Relaxed crystal structures

Sr5Bi3N (I4/mcm), relaxed in r2SCAN+rVV10:
{"group": "I4/mcm", "cell": {"a": 8.585, "c": 16.332}, "sites": [["Sr", "4c", 0, 0, 0], ["Sr", "16l", 0.1518, 0.6518, 0.1611], ["Bi", "4a", 0, 0, 0.25], ["Bi", "8h", 0.3727, 0.8727, 0], ["N", "4b", 0, 0.5, 0.25]]}
